Relaxed point defects in Li6Ga5N7 (R3m)

Each is one defect in a periodic cell, named by the atoms that it adds and removes. Nearby atoms may have rearranged, and its site needn't be the most stable one. Unless it was free, the lattice is the bulk crystal's, which may come from another functional.

One N vacancy (Ga35Li42N48, charge -1), loosely relaxed in r2SCAN:
125
Lattice="-6.5395 -5.6634 0 1.6349 -8.495 0 -3.2697 -1.8878 19.0905" pbc="T T T"
N -3.263 -11.331 -0.001
N -3.257 -5.672 0
Ga -4.903 -10.384 0.631
Ga -1.628 -10.385 0.632
Ga -3.263 -7.557 0.636
Ga 0.005 -7.554 0.631
Ga -4.897 -4.724 0.633
Ga -1.627 -4.724 0.638
Ga 0.003 -1.894 0.632
Li -3.264 -11.33 2.177
Li -4.9 -8.498 2.18
Li -1.629 -8.499 2.18
Li -6.535 -5.667 2.177
Li -3.263 -5.668 2.179
Li 0.006 -5.667 2.181
Li -1.63 -2.836 2.181
N -4.899 -10.386 2.572
N -1.629 -10.387 2.572
N -6.535 -7.555 2.573
N -3.264 -7.556 2.575
N 0.005 -7.554 2.573
N -4.899 -4.724 2.572
N -1.629 -4.723 2.577
Li -4.9 -12.274 3.186
Li -3.265 -9.442 3.186
Li 0.004 -9.442 3.186
Li -4.901 -6.61 3.186
Li -1.631 -6.61 3.188
Li -3.266 -3.779 3.187
Li 0.004 -3.778 3.188
Li -4.9 -10.383 4.518
Li -1.63 -10.384 4.518
Li -6.537 -7.552 4.519
Li -3.266 -7.553 4.519
Li 0.005 -7.552 4.519
Li -4.901 -4.721 4.518
Li -1.632 -4.72 4.521
N -4.903 -12.271 5.589
N -6.537 -9.438 5.589
N -3.267 -9.439 5.589
N 0.001 -9.44 5.591
N -4.903 -6.607 5.588
N -1.633 -6.607 5.591
N -3.267 -3.775 5.589
Ga -6.54 -11.322 6.338
Ga -3.271 -11.325 6.338
Ga -4.906 -8.492 6.339
Ga -1.637 -8.493 6.339
Ga -6.54 -5.662 6.34
Ga -3.273 -5.661 6.339
Ga -1.637 -2.83 6.341
N -6.54 -11.316 8.262
N -3.272 -11.324 8.262
N -4.907 -8.49 8.264
N -1.636 -8.49 8.265
N -6.543 -5.663 8.265
N -3.276 -5.66 8.264
N -1.639 -2.825 8.267
Ga -4.906 -12.269 8.919
Ga -6.537 -9.429 8.926
Ga -3.272 -9.439 8.923
Ga -0.001 -9.436 8.922
Ga -4.904 -6.609 8.928
Ga -1.634 -6.599 8.917
Ga -3.272 -3.775 8.925
Li -6.537 -11.311 10.474
Li -3.277 -11.332 10.479
Li -4.894 -8.501 10.511
Li -1.638 -8.49 10.471
Li -6.537 -5.655 10.484
Li -3.27 -5.66 10.486
Li -1.646 -2.826 10.489
N -4.906 -12.272 10.836
N -6.541 -9.43 10.849
N -3.268 -9.44 10.84
N -1.631 -6.594 10.831
N -3.275 -3.774 10.847
N -8.18 -6.6 10.851
N -4.902 -6.606 10.85
Li -6.54 -13.182 11.47
Li -4.893 -10.407 11.522
Li -1.667 -10.393 11.496
Li -3.241 -7.556 11.509
Li -6.533 -7.547 11.452
Li -4.905 -4.722 11.518
Li -1.636 -4.698 11.503
Li -6.721 -14.985 12.781
Li -4.923 -12.343 12.837
Li -6.495 -9.514 12.829
Li -3.309 -9.438 12.835
Li -4.786 -6.607 12.829
Li -1.61 -6.58 12.801
Li -3.242 -3.739 12.843
N -6.589 -13.141 13.816
N -4.884 -10.491 13.823
N -1.749 -10.388 13.828
N -3.153 -7.49 13.819
N -8.151 -10.259 13.866
N -4.947 -4.82 13.854
Ga -4.951 -8.461 14.48
Ga -3.321 -11.389 14.582
Ga -6.539 -11.292 14.588
Ga -1.648 -8.473 14.592
Ga -8.173 -8.256 14.595
Ga -6.716 -5.805 14.59
Ga -3.251 -5.653 14.592
N -6.533 -11.321 16.535
N -3.262 -11.349 16.527
N -4.874 -8.509 16.51
N -1.621 -8.505 16.534
N -6.542 -5.674 16.545
N -3.264 -5.667 16.535
N -8.165 -8.494 16.551
Ga -6.539 -13.209 17.142
Ga -8.174 -10.379 17.132
Ga -4.889 -10.378 17.127
Ga -1.637 -10.389 17.138
Ga -6.513 -7.567 17.14
Ga -3.265 -7.563 17.129
Ga -4.909 -4.731 17.133
N -8.165 -10.385 19.086
N -4.897 -10.388 19.084
N -9.801 -7.558 19.088
N -3.263 -7.556 19.086
N -4.899 -4.729 19.088

One N vacancy (Ga35Li42N48, charge -2, atomic moments summing to 0.7 μB), loosely relaxed in r2SCAN:
125
Lattice="-6.5395 -5.6634 0 1.6349 -8.495 0 -3.2697 -1.8878 19.0905" pbc="T T T"
N -1.61 -2.86 0
N -3.244 -5.716 0.074
Ga -4.874 -10.41 0.597
Ga -1.623 -10.418 0.596
Ga -3.25 -7.583 0.637
Ga 0.011 -7.573 0.615
Ga -4.883 -4.735 0.604
Ga -1.62 -4.738 0.639
Ga 0.008 -1.908 0.61
Li -3.255 -11.347 2.17
Li -4.892 -8.516 2.158
Li -1.619 -8.524 2.162
Li -6.522 -5.68 2.154
Li -3.258 -5.686 2.17
Li 0.019 -5.68 2.159
Li -1.622 -2.849 2.165
N -4.889 -10.402 2.559
N -1.624 -10.407 2.562
N -6.524 -7.567 2.569
N -3.254 -7.58 2.591
N 0.012 -7.57 2.567
N -4.895 -4.734 2.569
N -1.615 -4.738 2.591
Li -4.896 -12.287 3.162
Li -3.26 -9.458 3.168
Li 0.012 -9.455 3.166
Li -4.894 -6.624 3.171
Li -1.624 -6.625 3.175
Li -3.258 -3.794 3.172
Li 0.013 -3.79 3.17
Li -4.898 -10.391 4.506
Li -1.631 -10.391 4.505
Li -6.532 -7.558 4.508
Li -3.266 -7.562 4.518
Li 0.006 -7.558 4.508
Li -4.904 -4.724 4.508
Li -1.627 -4.726 4.517
N -4.907 -12.269 5.594
N -6.54 -9.437 5.596
N -3.272 -9.439 5.596
N -0.003 -9.438 5.592
N -4.909 -6.607 5.595
N -1.637 -6.607 5.599
N -3.272 -3.773 5.596
Ga -6.545 -11.322 6.342
Ga -3.277 -11.321 6.341
Ga -4.912 -8.492 6.343
Ga -1.642 -8.492 6.341
Ga -6.547 -5.659 6.34
Ga -3.28 -5.658 6.339
Ga -1.64 -2.824 6.34
N -6.554 -11.31 8.267
N -3.285 -11.309 8.266
N -4.918 -8.479 8.269
N -1.652 -8.48 8.266
N -6.557 -5.646 8.265
N -3.293 -5.645 8.262
N -1.645 -2.811 8.265
Ga -4.915 -12.256 8.934
Ga -6.55 -9.422 8.931
Ga -3.282 -9.424 8.937
Ga -0.014 -9.417 8.937
Ga -4.925 -6.592 8.938
Ga -1.657 -6.589 8.924
Ga -3.28 -3.757 8.926
Li -6.555 -11.309 10.487
Li -3.278 -11.305 10.503
Li -4.917 -8.481 10.503
Li -1.659 -8.468 10.506
Li -6.557 -5.633 10.508
Li -3.294 -5.643 10.489
Li -1.648 -2.803 10.487
N -4.919 -12.251 10.847
N -6.553 -9.419 10.849
N -1.666 -6.578 10.829
N -3.275 -3.747 10.836
N -3.286 -9.42 10.855
N -8.186 -6.58 10.853
N -4.93 -6.585 10.855
Li -6.584 -13.175 11.525
Li -4.92 -10.385 11.539
Li -1.63 -10.346 11.541
Li -6.553 -7.531 11.509
Li -4.896 -4.69 11.527
Li -1.647 -4.691 11.496
Li -3.316 -7.521 11.551
Li -4.925 -12.336 12.845
Li -6.556 -9.424 12.834
Li -3.302 -9.435 12.835
Li -1.691 -6.555 12.796
Li -3.235 -3.721 12.82
Li -8.111 -6.519 12.869
Li -5.013 -6.525 12.899
N -6.671 -13.134 13.692
N -4.839 -4.658 13.747
N -4.912 -10.372 13.822
N -1.638 -10.357 13.828
N -8.171 -10.327 13.817
N -3.317 -7.526 13.812
N -6.552 -7.501 13.901
Ga -3.263 -11.352 14.601
Ga -6.557 -11.33 14.573
Ga -4.924 -8.477 14.62
Ga -1.663 -8.464 14.557
Ga -8.156 -8.447 14.626
Ga -3.27 -5.626 14.581
Ga -6.609 -5.517 14.925
N -3.255 -11.448 16.535
N -6.529 -11.334 16.509
N -4.87 -8.58 16.54
N -1.721 -8.563 16.488
N -3.132 -5.695 16.505
N -8.115 -8.469 16.552
Ga -6.505 -13.351 16.977
Ga -4.874 -10.459 17.115
Ga -8.107 -10.365 17.129
Ga -1.627 -10.435 17.116
Ga -3.269 -7.58 17.117
Ga -4.916 -5.01 17.09
Ga -6.398 -7.385 17.198
N -6.519 -13.242 19.029
N -8.152 -10.402 19.087
N -4.886 -10.414 19.082
N -9.796 -7.572 19.078
N -3.252 -7.572 19.082

One Ga vacancy (Ga34Li42N49, charge -3), loosely relaxed in r2SCAN:
125
Lattice="-6.5395 -5.6634 0 1.6349 -8.495 0 -3.2697 -1.8878 19.0905" pbc="T T T"
N -3.278 -11.338 0.004
N -4.904 -8.481 0.004
N -1.62 -8.499 0.004
N -6.537 -5.665 0
N -3.261 -5.661 0.01
N 0 -5.66 0.011
N -1.634 -2.837 0.01
Ga -4.91 -10.368 0.683
Ga -1.643 -10.394 0.682
Ga -3.255 -7.55 0.683
Ga 0.02 -7.545 0.713
Ga -4.909 -4.74 0.713
Ga -1.633 -4.718 0.717
Ga -0.014 -1.874 0.713
Li -3.286 -11.349 2.249
Li -4.915 -8.47 2.245
Li -1.606 -8.498 2.246
Li -6.539 -5.664 2.321
Li -3.252 -5.682 2.303
Li 0.009 -5.639 2.301
Li -1.657 -2.836 2.301
N -1.663 -10.402 2.573
N -4.905 -10.349 2.575
N -3.238 -7.566 2.574
N 0.023 -7.55 2.613
N -6.55 -7.533 2.614
N -4.913 -4.739 2.614
N -1.633 -4.719 2.628
Li -3.27 -9.437 3.216
Li -4.902 -12.213 3.329
Li -0.054 -9.466 3.33
Li -4.858 -6.641 3.328
Li -1.548 -6.644 3.363
Li -3.342 -3.828 3.36
Li -0.01 -3.681 3.365
Li -1.728 -10.424 4.553
Li -4.891 -10.287 4.552
Li -3.191 -7.606 4.553
Li -1.631 -4.719 4.607
Li 0.301 -7.72 4.83
Li -6.546 -7.204 4.836
Li -5.181 -4.886 4.817
N -4.902 -12.045 5.429
N -0.204 -9.556 5.428
N -4.708 -6.719 5.431
N -6.564 -9.391 5.592
N -3.272 -9.438 5.581
N -1.578 -6.602 5.59
N -3.301 -3.821 5.589
Ga -6.477 -11.321 6.269
Ga -3.328 -11.343 6.27
Ga -1.595 -8.53 6.269
Ga -4.894 -8.437 6.269
Ga -3.296 -5.719 6.27
Ga -1.68 -2.782 6.267
N -6.535 -11.318 8.238
N -3.277 -11.324 8.236
N -4.904 -8.49 8.236
N -1.636 -8.498 8.236
N -3.27 -5.671 8.237
N -1.65 -2.827 8.236
N -6.541 -5.662 8.347
Ga -4.905 -12.333 8.82
Ga -6.541 -9.432 8.825
Ga -3.271 -9.438 8.833
Ga 0.054 -9.408 8.82
Ga -4.958 -6.577 8.819
Ga -1.629 -6.61 8.825
Ga -3.276 -3.781 8.826
Li -6.523 -11.328 10.369
Li -3.284 -11.332 10.375
Li -4.904 -8.481 10.376
Li -1.625 -8.504 10.378
Li -6.54 -5.664 10.406
Li -3.281 -5.678 10.371
Li -1.642 -2.816 10.372
N -4.905 -12.255 10.832
N -6.543 -9.433 10.794
N -3.27 -9.439 10.801
N -8.189 -6.614 10.833
N -4.892 -6.616 10.832
N -1.629 -6.607 10.795
N -3.274 -3.781 10.796
Li -1.634 -4.72 11.345
Li -6.534 -13.215 11.375
Li -4.906 -10.375 11.371
Li -1.641 -10.388 11.374
Li -3.262 -7.554 11.373
Li -6.541 -7.546 11.378
Li -4.908 -4.724 11.377
Li -4.905 -12.267 12.746
Li -6.545 -9.438 12.73
Li -3.271 -9.439 12.735
Li -8.179 -6.607 12.746
Li -4.901 -6.611 12.746
Li -1.629 -6.603 12.73
Li -3.269 -3.783 12.73
N -6.54 -13.212 13.873
N -8.174 -10.381 13.863
N -4.904 -10.379 13.869
N -1.637 -10.384 13.867
N -6.539 -7.551 13.869
N -3.267 -7.551 13.866
N -4.902 -4.719 13.87
Ga -6.535 -11.325 14.597
Ga -3.264 -11.33 14.596
Ga -8.17 -8.496 14.595
Ga -4.901 -8.495 14.597
Ga -1.633 -8.496 14.596
Ga -6.534 -5.665 14.597
Ga -3.264 -5.665 14.596
N -6.534 -11.327 16.534
N -3.264 -11.33 16.531
N -8.17 -8.493 16.531
N -4.899 -8.495 16.533
N -1.633 -8.496 16.531
N -6.535 -5.664 16.533
N -3.264 -5.663 16.532
Ga -6.541 -13.216 17.179
Ga -8.173 -10.377 17.18
Ga -4.898 -10.382 17.179
Ga -1.634 -10.381 17.178
Ga -6.537 -7.548 17.182
Ga -3.269 -7.549 17.184
Ga -4.902 -4.72 17.183

One interstitial N atom (Ga35Li42N50, charge +1, atomic moments summing to 1.4 μB), loosely relaxed in r2SCAN:
127
Lattice="-6.5395 -5.6634 0 1.6349 -8.495 0 -3.2697 -1.8878 19.0905" pbc="T T T"
Ga -4.917 -4.672 0.216
Ga -4.96 -10.358 0.582
Ga -1.606 -10.348 0.587
Ga -3.279 -7.553 0.611
Ga -0.004 -7.528 0.618
Ga -1.657 -4.705 0.618
Ga -0.009 -1.883 0.61
Li -3.279 -11.08 2.011
Li -4.911 -8.492 2.12
N -4.955 -4.399 2.12
Li -1.637 -8.48 2.171
Li -6.504 -5.678 2.161
Li -3.327 -5.677 2.159
Li -0.013 -5.652 2.177
Li -1.66 -2.829 2.172
N -4.924 -10.363 2.543
N -1.644 -10.361 2.548
N -6.544 -7.551 2.55
N -3.283 -7.547 2.555
N 0.034 -7.541 2.551
N -1.691 -4.715 2.551
Li -3.291 -9.405 3.249
Li 0.001 -9.42 3.169
Li -1.642 -6.594 3.166
N -4.886 -5.044 3.21
Li -0.022 -3.768 3.184
Li -4.894 -12.227 3.258
Li -3.301 -3.735 3.281
Li -4.918 -6.874 3.47
Li -4.934 -10.348 4.54
Li -1.63 -10.344 4.541
Li 0 -7.549 4.532
Li -1.652 -4.736 4.534
Li -6.657 -7.58 4.566
Li -3.173 -7.547 4.572
Li -4.919 -4.751 4.968
N -4.918 -12.265 5.622
N -6.557 -9.44 5.588
N -3.277 -9.427 5.582
N -0.022 -9.449 5.595
N -1.634 -6.613 5.592
N -3.279 -3.775 5.626
N -4.918 -6.638 5.659
Ga -6.549 -11.323 6.354
Ga -3.283 -11.279 6.375
Ga -4.925 -8.491 6.363
Ga -1.641 -8.497 6.364
Ga -6.595 -5.692 6.387
Ga -3.245 -5.69 6.39
Ga -1.661 -2.85 6.368
N -6.558 -11.321 8.272
N -3.283 -11.313 8.283
N -4.921 -8.501 8.28
N -1.649 -8.493 8.276
N -6.563 -5.66 8.291
N -3.277 -5.664 8.292
N -1.649 -2.827 8.28
Ga -4.919 -12.262 8.918
Ga -6.553 -9.439 8.925
Ga -3.284 -9.43 8.93
Ga -0.018 -9.441 8.931
Ga -4.918 -6.611 8.918
Ga -1.639 -6.608 8.93
Ga -3.283 -3.773 8.922
Li -6.551 -11.32 10.475
Li -3.285 -11.32 10.467
Li -4.92 -8.492 10.47
Li -1.649 -8.49 10.482
Li -6.555 -5.658 10.46
Li -3.282 -5.661 10.462
Li -1.649 -2.83 10.474
N -4.918 -12.265 10.839
N -6.555 -9.434 10.844
N -3.282 -9.432 10.847
N -8.19 -6.604 10.849
N -4.919 -6.603 10.839
N -1.645 -6.604 10.846
N -3.285 -3.771 10.841
Li -6.549 -13.209 11.462
Li -4.916 -10.376 11.467
Li -1.648 -10.382 11.463
Li -6.552 -7.543 11.459
Li -3.285 -7.544 11.462
Li -4.917 -4.716 11.451
Li -1.649 -4.716 11.464
Li -4.916 -12.266 12.764
Li -6.554 -9.423 12.763
Li -3.278 -9.432 12.768
Li -8.189 -6.599 12.773
Li -4.916 -6.593 12.766
Li -1.652 -6.601 12.771
Li -3.287 -3.775 12.767
N -6.55 -13.2 13.834
N -8.192 -10.371 13.817
N -4.915 -10.37 13.809
N -1.65 -10.373 13.832
N -6.55 -7.543 13.828
N -3.28 -7.539 13.822
N -4.916 -4.712 13.823
Ga -6.548 -11.3 14.543
Ga -3.288 -11.323 14.547
Ga -8.185 -8.49 14.55
Ga -4.905 -8.489 14.547
Ga -1.647 -8.483 14.553
Ga -6.544 -5.656 14.552
Ga -3.278 -5.656 14.559
N -6.542 -11.283 16.474
N -3.292 -11.325 16.482
N -8.187 -8.487 16.486
N -4.9 -8.485 16.481
N -1.642 -8.48 16.491
N -6.548 -5.653 16.489
N -3.278 -5.653 16.496
Ga -6.549 -13.152 17.046
Ga -8.186 -10.367 17.106
Ga -4.91 -10.36 17.108
Ga -1.672 -10.385 17.057
Ga -6.53 -7.555 17.058
Ga -3.28 -7.537 17.108
Ga -4.916 -4.711 17.107
N -6.549 -13.149 18.986
N -8.186 -10.365 19.048
N -1.651 -10.375 19.012
N -6.547 -7.549 19.017
N -4.903 -10.358 19.052
N -3.292 -7.539 19.051
N -4.907 -4.709 19.05

One interstitial N atom (Ga35Li42N50, charge +3), loosely relaxed in r2SCAN:
127
Lattice="-6.5395 -5.6634 0 1.6349 -8.495 0 -3.2697 -1.8878 19.0905" pbc="T T T"
Ga 0.046 -7.586 0.192
Ga -4.887 -10.398 0.626
Ga -1.624 -10.4 0.623
Ga -3.291 -7.55 0.599
Ga -4.878 -4.689 0.575
Ga -1.656 -4.729 0.601
Ga -0.001 -1.955 0.581
Li -6.311 -5.809 2.009
Li -1.67 -8.48 2.102
Li -3.294 -5.677 2.111
Li -0.05 -5.662 2.104
Li -3.266 -11.327 2.178
Li -4.902 -8.518 2.177
N 0.32 -7.725 2.227
Li -1.632 -2.831 2.168
N -4.939 -10.438 2.569
N -1.608 -10.35 2.566
N -6.532 -7.571 2.561
N -3.273 -7.557 2.573
N -4.908 -4.721 2.56
N -1.659 -4.731 2.568
N -0.392 -7.354 3.134
Li -3.275 -9.463 3.211
Li -3.277 -3.767 3.229
Li -0.01 -3.805 3.217
Li -4.848 -12.283 3.349
Li 0.035 -9.493 3.349
Li -4.891 -6.612 3.304
Li -1.932 -6.448 3.51
Li -4.928 -10.369 4.568
Li -1.669 -10.378 4.568
Li -3.338 -7.657 4.614
Li -6.515 -7.592 4.583
Li -4.867 -4.732 4.586
Li -1.624 -4.606 4.605
Li -0.056 -7.531 4.952
N -4.926 -12.277 5.605
N -3.303 -9.45 5.605
N -6.56 -9.426 5.606
N -0.02 -9.432 5.608
N -4.914 -6.619 5.592
N -3.286 -3.769 5.598
N -1.683 -6.593 5.661
Ga -6.569 -11.277 6.395
Ga -3.294 -11.333 6.364
Ga -4.934 -8.502 6.386
Ga -1.703 -8.512 6.399
Ga -6.523 -5.684 6.379
Ga -3.29 -5.659 6.381
Ga -1.669 -2.809 6.376
N -6.555 -11.322 8.3
N -3.289 -11.329 8.282
N -4.922 -8.496 8.295
N -1.659 -8.501 8.303
N -6.552 -5.669 8.29
N -3.294 -5.659 8.297
N -1.653 -2.829 8.289
Ga -4.914 -12.278 8.922
Ga -3.288 -9.452 8.932
Ga -6.554 -9.438 8.933
Ga -0.012 -9.443 8.926
Ga -4.914 -6.613 8.933
Ga -1.651 -6.609 8.923
Ga -3.285 -3.777 8.925
Li -6.542 -11.341 10.465
Li -3.273 -11.344 10.474
Li -4.908 -8.509 10.477
Li -1.64 -8.51 10.466
Li -6.541 -5.679 10.471
Li -3.272 -5.675 10.47
Li -1.639 -2.845 10.473
N -4.917 -12.278 10.855
N -6.553 -9.443 10.861
N -3.284 -9.447 10.862
N -8.187 -6.611 10.858
N -4.916 -6.613 10.863
N -1.648 -6.612 10.856
N -3.282 -3.779 10.858
Li -6.56 -13.211 11.524
Li -4.924 -10.384 11.529
Li -1.654 -10.378 11.529
Li -6.559 -7.547 11.534
Li -3.288 -7.549 11.529
Li -4.923 -4.718 11.53
Li -1.654 -4.717 11.532
Li -4.914 -12.281 12.814
Li -6.543 -9.447 12.812
Li -3.281 -9.445 12.818
Li -8.184 -6.606 12.815
Li -4.915 -6.611 12.817
Li -1.648 -6.615 12.812
Li -3.282 -3.778 12.812
N -6.541 -13.225 13.841
N -8.177 -10.395 13.832
N -4.908 -10.392 13.846
N -1.635 -10.393 13.849
N -6.537 -7.557 13.837
N -3.271 -7.558 13.849
N -4.908 -4.727 13.843
Ga -6.543 -11.341 14.571
Ga -3.27 -11.34 14.58
Ga -8.16 -8.513 14.563
Ga -4.904 -8.504 14.577
Ga -1.63 -8.504 14.58
Ga -6.539 -5.675 14.584
Ga -3.268 -5.666 14.575
N -6.542 -11.349 16.507
N -3.272 -11.34 16.519
N -8.142 -8.523 16.494
N -4.889 -8.502 16.514
N -1.626 -8.513 16.518
N -6.537 -5.681 16.519
N -3.263 -5.657 16.513
Ga -6.536 -13.226 17.116
Ga -8.164 -10.397 17.117
Ga -4.929 -10.398 17.074
Ga -1.594 -10.424 17.053
Ga -6.528 -7.566 17.113
Ga -3.261 -7.531 17.074
Ga -4.911 -4.731 17.114
N -9.748 -7.602 19.008
N -6.526 -13.21 19.067
N -8.162 -10.412 19.071
N -4.906 -10.394 19.057
N -6.538 -7.563 19.067
N -3.265 -7.557 19.054
N -4.907 -4.744 19.067

One interstitial N atom (Ga35Li42N50, charge -1), loosely relaxed in r2SCAN:
127
Lattice="-6.5395 -5.6634 0 1.6349 -8.495 0 -3.2697 -1.8878 19.0905" pbc="T T T"
N -3.231 -5.666 0.049
N 0.04 -5.651 0.003
N -6.511 -5.638 0
N -1.581 -2.806 0.049
N -4.882 -8.462 0.054
N -1.587 -8.47 0.056
Ga -4.858 -10.372 0.632
Ga -1.625 -10.381 0.635
Ga -4.876 -4.681 0.63
Ga -3.239 -7.541 0.682
Ga 0.04 -7.528 0.669
Ga -1.595 -4.703 0.658
Ga 0.031 -1.851 0.68
Li -3.246 -11.313 2.216
Li -4.885 -8.484 2.197
Li -1.599 -8.488 2.194
Li -6.507 -5.64 2.218
Li -3.248 -5.65 2.185
Li 0.032 -5.643 2.202
Li -1.61 -2.813 2.19
N -4.876 -10.371 2.577
N -1.617 -10.376 2.579
N -6.515 -7.527 2.608
N -3.243 -7.542 2.609
N 0.03 -7.532 2.6
N -4.879 -4.7 2.575
N -1.606 -4.707 2.59
Li -4.884 -12.253 3.207
Li -3.248 -9.425 3.2
Li 0.018 -9.428 3.214
Li -4.878 -6.595 3.213
Li -1.615 -6.596 3.209
Li -3.244 -3.767 3.195
Li 0.02 -3.758 3.209
Li -4.888 -10.371 4.521
Li -1.63 -10.385 4.52
Li -6.525 -7.54 4.533
Li -3.258 -7.549 4.533
Li 0.014 -7.541 4.529
Li -4.891 -4.705 4.517
Li -1.623 -4.716 4.523
N -4.901 -12.267 5.58
N -6.534 -9.437 5.579
N -3.269 -9.439 5.585
N 0.002 -9.439 5.584
N -4.903 -6.606 5.58
N -1.632 -6.604 5.586
N -3.27 -3.773 5.577
Ga -6.539 -11.322 6.332
Ga -3.275 -11.324 6.335
Ga -4.908 -8.492 6.334
Ga -1.638 -8.494 6.33
Ga -6.539 -5.657 6.33
Ga -3.278 -5.658 6.328
Ga -1.638 -2.834 6.327
N -1.655 -8.502 8.247
N -6.554 -5.666 8.249
N -3.301 -5.662 8.245
N -1.65 -2.852 8.246
N -6.552 -11.33 8.252
N -3.289 -11.332 8.259
N -4.922 -8.499 8.258
Ga -4.924 -12.281 8.922
Ga -6.55 -9.451 8.914
Ga -0.012 -9.455 8.888
Ga -3.287 -9.448 8.909
Ga -4.925 -6.612 8.915
Ga -1.662 -6.605 8.889
Ga -3.289 -3.784 8.911
Li -1.661 -8.508 10.436
Li -1.654 -2.846 10.448
Li -6.562 -11.346 10.478
Li -3.296 -11.341 10.474
Li -4.918 -8.513 10.472
Li -6.568 -5.667 10.481
Li -3.307 -5.661 10.463
N -4.936 -12.287 10.847
N -3.29 -9.451 10.832
N -6.553 -9.449 10.841
N -8.197 -6.643 10.785
N -4.929 -6.613 10.837
N -1.681 -6.602 10.786
N -3.29 -3.782 10.836
Li -6.629 -13.266 11.44
Li -6.548 -7.554 11.444
Li -4.92 -10.42 11.515
Li -1.656 -10.393 11.47
Li -3.284 -7.557 11.466
Li -4.933 -4.706 11.528
Li -1.643 -4.719 11.451
Li -3.321 -9.453 12.786
Li -6.535 -9.417 12.811
Li -8.162 -6.69 12.756
Li -4.892 -6.598 12.803
Li -1.687 -6.554 12.758
Li -3.256 -3.781 12.814
Li -5.148 -12.407 12.861
N -6.919 -13.438 13.393
N -1.676 -10.473 13.839
N -3.345 -7.521 13.846
N -8.096 -10.365 13.892
N -4.859 -10.286 13.851
N -6.548 -7.513 13.894
N -4.787 -4.746 13.86
N -6.092 -12.956 14.543
Ga -1.73 -8.556 14.48
Ga -3.28 -11.363 14.587
Ga -8.18 -8.461 14.625
Ga -4.895 -8.45 14.621
Ga -3.184 -5.656 14.617
Ga -6.429 -11.121 14.74
Ga -6.318 -5.686 14.737
N -1.627 -8.493 16.446
N -3.248 -11.324 16.546
N -8.14 -8.455 16.565
N -4.855 -8.475 16.564
N -3.186 -5.635 16.561
N -6.487 -11.189 16.657
N -6.387 -5.698 16.656
Ga -6.479 -13.184 16.962
Ga -1.614 -10.345 17.139
Ga -3.212 -7.53 17.147
Ga -8.131 -10.329 17.214
Ga -4.843 -10.339 17.218
Ga -6.485 -7.547 17.21
Ga -4.821 -4.702 17.211
N -6.511 -13.2 19.024

One interstitial N atom (Ga35Li42N50, charge -3), loosely relaxed in r2SCAN:
127
Lattice="-6.5395 -5.6634 0 1.6349 -8.495 0 -3.2697 -1.8878 19.0905" pbc="T T T"
N -4.966 -8.485 0.052
N -3.253 -5.725 0.053
N -6.492 -5.624 0.059
Ga -4.903 -10.39 0.602
Ga -1.638 -10.384 0.626
Ga -3.276 -7.601 0.628
Ga -0.011 -7.56 0.596
Ga -4.864 -4.702 0.637
Ga -1.637 -4.712 0.598
Ga -0.042 -1.865 0.631
Li -0.003 -5.667 2.146
Li -3.27 -11.322 2.175
Li -4.933 -8.496 2.152
Li -1.633 -8.503 2.173
Li -3.259 -5.689 2.152
Li -6.528 -5.644 2.151
Li -1.645 -2.835 2.173
N -4.912 -10.39 2.568
N -1.638 -10.385 2.588
N -3.276 -7.574 2.59
N -6.557 -7.541 2.592
N -0.005 -7.549 2.565
N -4.886 -4.715 2.596
N -1.631 -4.723 2.567
Li -4.907 -12.271 3.167
Li -3.283 -9.442 3.17
Li -0.001 -9.433 3.17
Li -4.908 -6.609 3.176
Li -1.638 -6.613 3.165
Li -3.267 -3.784 3.172
Li -0.007 -3.777 3.168
Li -4.911 -10.385 4.503
Li -1.638 -10.382 4.51
Li -3.272 -7.558 4.512
Li -6.546 -7.548 4.512
Li -0.001 -7.549 4.502
Li -4.901 -4.716 4.514
Li -1.634 -4.724 4.503
N -4.908 -12.271 5.588
N -6.542 -9.441 5.588
N -3.273 -9.44 5.592
N -0.003 -9.437 5.591
N -4.908 -6.609 5.593
N -1.638 -6.607 5.589
N -3.272 -3.776 5.592
Ga -6.545 -11.326 6.339
Ga -3.278 -11.323 6.34
Ga -4.911 -8.495 6.34
Ga -1.64 -8.492 6.339
Ga -6.546 -5.66 6.339
Ga -3.277 -5.662 6.34
Ga -1.641 -2.83 6.337
N -6.545 -11.326 8.257
N -3.277 -11.323 8.258
N -4.909 -8.497 8.258
N -1.638 -8.488 8.258
N -6.543 -5.659 8.258
N -3.279 -5.66 8.258
N -1.64 -2.828 8.254
Ga -4.908 -12.269 8.942
Ga -6.543 -9.441 8.932
Ga -3.266 -9.438 8.936
Ga 0 -9.435 8.933
Ga -4.91 -6.611 8.937
Ga -1.64 -6.601 8.937
Ga -3.274 -3.772 8.932
Li -6.541 -11.326 10.521
Li -3.274 -11.324 10.521
Li -4.904 -8.5 10.514
Li -1.633 -8.485 10.515
Li -6.54 -5.659 10.523
Li -3.28 -5.661 10.515
Li -1.637 -2.828 10.493
N -4.907 -12.267 10.847
N -6.55 -9.439 10.833
N -3.261 -9.435 10.838
N -8.171 -6.609 10.835
N -4.911 -6.615 10.839
N -1.643 -6.597 10.84
N -3.27 -3.766 10.832
Li -1.621 -10.375 11.539
Li -6.542 -7.565 11.542
Li -1.648 -4.708 11.539
Li -6.55 -13.221 11.562
Li -4.908 -10.363 11.557
Li -3.271 -7.55 11.57
Li -4.889 -4.724 11.559
Li -4.896 -12.259 12.886
Li -6.559 -9.474 12.857
Li -3.264 -9.478 12.853
Li -8.135 -6.601 12.859
Li -4.946 -6.592 12.859
Li -1.603 -6.577 12.857
Li -3.29 -3.74 12.855
N -6.647 -13.276 13.681
N -4.903 -10.248 13.662
N -4.788 -4.784 13.663
N -8.152 -10.377 13.833
N -1.634 -10.405 13.831
N -3.267 -7.555 13.823
N -6.558 -7.534 13.831
Ga -4.918 -8.493 14.542
Ga -1.63 -8.514 14.547
Ga -3.255 -5.653 14.544
Ga -8.166 -8.497 14.602
Ga -6.425 -11.387 14.696
Ga -3.345 -11.387 14.698
Ga -6.547 -5.532 14.7
N -4.876 -12.248 15.502
N -4.86 -8.599 16.494
N -8.165 -8.504 16.548
N -1.578 -8.417 16.499
N -3.384 -5.664 16.496
N -6.787 -11.21 16.653
N -3.008 -11.194 16.666
N -6.56 -5.932 16.662
Ga -4.887 -10.545 17.028
Ga -5.044 -4.653 17.035
Ga -6.441 -13.139 17.06
Ga -3.276 -7.559 17.08
Ga -8.351 -10.349 17.172
Ga -1.497 -10.261 17.182
Ga -6.494 -7.72 17.173
N -6.526 -13.208 19.087
N -4.905 -10.408 19.071
N -3.271 -7.557 19.061
N -4.923 -4.714 19.078
